Relaxed surfaces of Ta13Fe2 (Pnnm)

Miller indices refer to the conventional cell with roughly a = 10.0 Å, b = 10.0 Å, c = 5.2 Å. A slab's termination, or an adsorbate's site, needn't be the most stable one. Unless it was free, the lattice is the bulk crystal's, which may come from another functional.

A (001) slab (8 Fe and 52 Ta atoms), relaxed in r2SCAN:
60
Lattice="9.9607 0 0 0 10.0102 0 0 0 25.3796" pbc="T T F"
Ta 6.948 2.961 7.587
Ta 3.013 7.049 7.588
Ta 4.291 2.419 8.624
Ta 5.67 7.59 8.624
Ta 4.98 5.005 8.652
Fe 2.385 4.437 8.893
Fe 7.575 5.572 8.893
Ta 6.254 0.479 9.011
Ta 8.832 1.16 9.017
Ta 9.532 3.772 8.961
Ta 0.429 6.237 8.961
Ta 1.128 8.85 9.018
Ta 3.707 9.532 9.011
Ta 1.809 1.876 9.887
Ta 8.151 8.134 9.887
Ta 6.735 3.196 10.136
Ta 3.226 6.814 10.136
Ta 4.609 1.27 11.342
Ta 3.956 3.96 11.281
Ta 6.004 6.05 11.281
Ta 5.352 8.74 11.342
Ta 0 0 11.37
Fe 7.368 0.683 11.437
Ta 1.317 4.643 11.431
Ta 8.644 5.367 11.431
Fe 2.593 9.327 11.437
Ta 9.26 2.576 11.478
Ta 0.701 7.434 11.478
Ta 1.815 1.8 12.611
Ta 8.146 8.21 12.612
Ta 6.796 3.205 12.768
Ta 3.165 6.805 12.768
Ta 6.297 0.362 13.949
Ta 4.279 2.429 13.902
Fe 2.388 4.322 13.943
Fe 7.573 5.688 13.943
Ta 5.681 7.581 13.902
Ta 3.664 9.648 13.949
Ta 9.589 3.735 14.038
Ta 4.98 5.005 14.01
Ta 0.372 6.276 14.038
Ta 8.937 1.045 14.098
Ta 1.024 8.965 14.098
Ta 1.755 1.809 15.244
Ta 8.206 8.201 15.244
Ta 6.79 3.129 15.493
Ta 3.171 6.881 15.493
Ta 4.551 1.233 16.419
Ta 3.852 3.845 16.362
Ta 1.274 4.526 16.369
Ta 8.687 5.483 16.369
Ta 6.109 6.165 16.362
Ta 5.409 8.778 16.419
Fe 7.366 0.568 16.486
Fe 2.595 9.443 16.486
Ta 0 0 16.728
Ta 9.271 2.586 16.756
Ta 0.689 7.425 16.756
Ta 1.967 2.045 17.792
Ta 7.993 7.966 17.792

A (001) slab (8 Fe and 52 Ta atoms, net moment 0.7 μB), relaxed in r2SCAN with the first 30 atoms held:
60
Lattice="9.9607 0 0 0 10.0102 0 0 0 24.0773" pbc="T T F"
Ta 1.815 1.833 10.071
Ta 6.795 3.173 10.073
Ta 3.165 6.838 10.073
Ta 8.146 8.178 10.071
Ta 0 0 11.393
Fe 7.392 0.657 11.382
Ta 4.655 1.247 11.38
Ta 9.276 2.579 11.384
Ta 3.957 3.945 11.37
Ta 1.312 4.645 11.382
Ta 8.649 5.366 11.382
Ta 6.004 6.065 11.37
Ta 0.685 7.431 11.384
Ta 5.306 8.763 11.38
Fe 2.568 9.353 11.382
Ta 1.817 1.84 12.695
Ta 6.797 3.165 12.685
Ta 3.163 6.845 12.685
Ta 8.144 8.17 12.695
Ta 6.292 0.361 13.998
Ta 8.937 1.06 14.009
Ta 4.296 2.426 13.996
Ta 9.635 3.758 14
Fe 2.412 4.348 13.998
Ta 4.98 5.005 13.987
Fe 7.549 5.662 13.998
Ta 0.326 6.252 14
Ta 5.665 7.584 13.996
Ta 1.023 8.95 14.009
Ta 3.669 9.65 13.998
Ta 1.565 1.466 7.572
Ta 7.005 2.892 7.58
Ta 2.955 7.118 7.58
Ta 8.395 8.546 7.573
Ta 4.282 2.393 8.624
Ta 5.678 7.616 8.625
Ta 4.98 5.005 8.669
Fe 2.396 4.354 8.824
Fe 7.564 5.657 8.824
Ta 8.962 1.054 8.863
Ta 9.638 3.721 8.875
Ta 0.323 6.29 8.875
Ta 1 8.956 8.863
Ta 6.325 0.366 8.973
Ta 3.637 9.643 8.973
Ta 1.762 1.843 15.425
Ta 6.795 3.182 15.429
Ta 3.17 6.828 15.431
Ta 8.197 8.164 15.427
Ta 1.271 4.626 16.347
Ta 8.695 5.38 16.347
Fe 7.365 0.656 16.423
Ta 4.607 1.222 16.428
Ta 3.949 3.986 16.359
Ta 6.019 6.032 16.361
Ta 5.336 8.783 16.431
Fe 2.594 9.349 16.429
Ta -0.001 10.009 16.611
Ta 9.21 2.591 16.658
Ta 0.752 7.42 16.656
